Relaxed surfaces of Pt5Co3Ni (I4mm)

Miller indices refer to the conventional cell with roughly a = 2.7 Å, c = 33.1 Å. A slab's termination, or an adsorbate's site, needn't be the most stable one. Unless it was free, the lattice is the bulk crystal's, which may come from another functional.

A (001) slab (3 Co, 1 Ni and 5 Pt atoms, net moment 9.1 μB), relaxed in r2SCAN with the first 3 atoms held:
9
Lattice="2.6953 0 0 0 2.6953 0 0 0 28.8244" pbc="T T F"
Ni 1.348 1.348 12.564
Pt 0 0 14.389
Co 1.348 1.348 16.207
Pt 0 0 7.126
Co 1.348 1.348 8.873
Pt 0 0 10.755
Pt 0 0 18.031
Co 1.348 1.348 19.943
Pt 0 0 21.684

A (109) slab (15 Co, 5 Ni and 25 Pt atoms, net moment 45.5 μB), relaxed in r2SCAN with the first 9 atoms held:
45
Lattice="2.6953 0 0 -1.3477 20.6693 0 0 0 23.1098" pbc="T T F"
Co 1.348 1.87 11.517
Pt 0 4.157 11.51
Co 1.348 6.457 11.512
Pt 0 8.702 11.475
Pt 1.348 20.277 11.541
Pt 1.348 11.219 11.635
Co 0 13.469 11.601
Pt 1.348 15.743 11.585
Ni 0 18.008 11.562
Pt -0.028 11.857 7.122
Ni 1.365 0.435 7.242
Pt 0.012 2.764 7.171
Co 1.337 4.989 7.236
Pt -0.016 7.325 7.159
Co 1.332 9.573 7.196
Pt 1.331 14.343 7.201
Co 0.003 16.545 7.313
Pt 1.369 18.899 7.252
Co 1.356 3.409 9.331
Pt 0.012 5.708 9.349
Co 1.349 7.99 9.314
Pt -0.008 10.25 9.295
Pt 0.01 1.173 9.374
Co -0.009 14.99 9.38
Pt 1.346 17.264 9.409
Ni 0.007 19.56 9.359
Pt 1.335 12.765 9.453
Co 1.354 0.361 13.726
Pt 0 2.625 13.676
Co 1.347 4.931 13.719
Pt -0.003 7.148 13.656
Pt 1.338 14.171 13.749
Pt 1.355 18.754 13.716
Pt 1.341 9.665 13.814
Co -0.007 11.922 13.793
Ni -0.007 16.453 13.759
Co 1.366 3.361 15.799
Co 0.008 19.464 15.803
Pt 0.035 1.027 15.876
Pt 0.008 5.561 15.9
Co -0.001 10.335 15.919
Ni -0.016 14.902 15.883
Pt 1.325 17.112 15.87
Pt 1.353 8.053 15.985
Pt 1.34 12.578 15.954

A (107) slab (15 Co, 5 Ni and 25 Pt atoms, net moment 45.1 μB), relaxed in r2SCAN with the first 17 atoms held:
45
Lattice="2.6953 0 0 -1.3477 19.2121 0 0 0 25.6857" pbc="T T F"
Co 1.348 3.336 10.692
Pt 0 1.09 10.973
Ni 0 18.051 11.252
Pt 1.348 15.803 11.532
Co 0 13.545 11.806
Pt 1.348 11.314 12.095
Pt 0 8.795 12.223
Co 1.348 6.569 12.515
Pt 0 4.283 12.773
Co 1.348 2.012 13.04
Pt 1.348 18.979 13.322
Ni 0 16.728 13.6
Pt 1.348 14.48 13.88
Co 0 12.222 14.154
Pt 1.348 9.991 14.443
Pt 0 7.472 14.571
Co 1.348 5.245 14.863
Pt 1.345 13.85 7.356
Co 0.001 15.989 7.377
Pt -0.012 11.42 7.54
Co 1.366 9.174 7.884
Pt 0.031 6.949 8.088
Co 1.362 4.662 8.425
Pt -0.003 2.465 8.615
Ni 1.344 0.187 8.919
Pt 1.352 17.222 9.133
Co -0.007 14.837 9.468
Pt 1.344 12.608 9.773
Pt 0.011 10.097 9.887
Co 1.353 7.859 10.155
Pt -0.003 5.6 10.454
Pt 0.008 2.976 15.093
Co 1.349 0.739 15.403
Pt 1.339 17.698 15.646
Ni -0.013 15.427 15.962
Pt 1.336 13.137 16.174
Co -0.007 10.865 16.546
Pt 1.35 8.597 16.783
Pt 0 6.131 16.966
Co 1.337 3.945 17.12
Pt -0.008 1.651 17.466
Co -0.027 18.65 17.639
Pt 1.312 16.337 17.982
Ni -0.027 14.154 18.239
Pt 1.327 11.958 18.523

A (105) slab (15 Co, 5 Ni and 25 Pt atoms, net moment 45.1 μB), relaxed in r2SCAN with the first 18 atoms held:
45
Lattice="2.6953 0 0 -1.3477 18.0421 0 0 0 27.5083" pbc="T T F"
Co 1.348 0.207 11.533
Co 1.348 7.981 11.758
Pt 1.348 16.075 12.111
Pt 0 5.791 12.329
Pt 0 13.593 12.564
Ni 1.348 3.595 12.897
Co 1.348 11.424 13.144
Pt 0 1.403 13.468
Pt 0 9.191 13.698
Co 0 17.242 14.034
Co 1.348 6.974 14.258
Pt 1.348 15.068 14.611
Pt 0 4.785 14.829
Pt 0 12.587 15.065
Ni 1.348 2.589 15.398
Co 1.348 10.417 15.644
Pt 0 0.397 15.968
Pt 0 8.185 16.198
Pt 1.334 17.972 7.177
Pt -0.023 15.551 7.59
Co 1.326 13.414 8.204
Pt 0 3.412 8.526
Pt -0.016 11.229 8.706
Co 1.342 1.227 9.023
Co 1.332 9.012 9.33
Pt 1.341 17.075 9.638
Pt 0 6.879 9.793
Pt -0.011 14.574 10.095
Ni 1.348 4.655 10.33
Co 1.347 12.396 10.627
Pt -0.002 2.415 10.992
Pt 0.01 10.2 11.229
Co 0.004 16.201 16.509
Co 1.352 6.016 16.772
Pt 1.339 13.916 17.191
Pt 0.004 3.821 17.288
Pt 0.002 11.522 17.624
Ni 1.345 1.609 17.909
Co 1.363 9.402 18.058
Pt 1.336 17.408 18.528
Pt 0.032 7.196 18.711
Co -0.011 15.309 18.789
Co 1.356 5.042 19.148
Pt -0.02 2.862 19.791
Ni 1.336 0.747 20.173
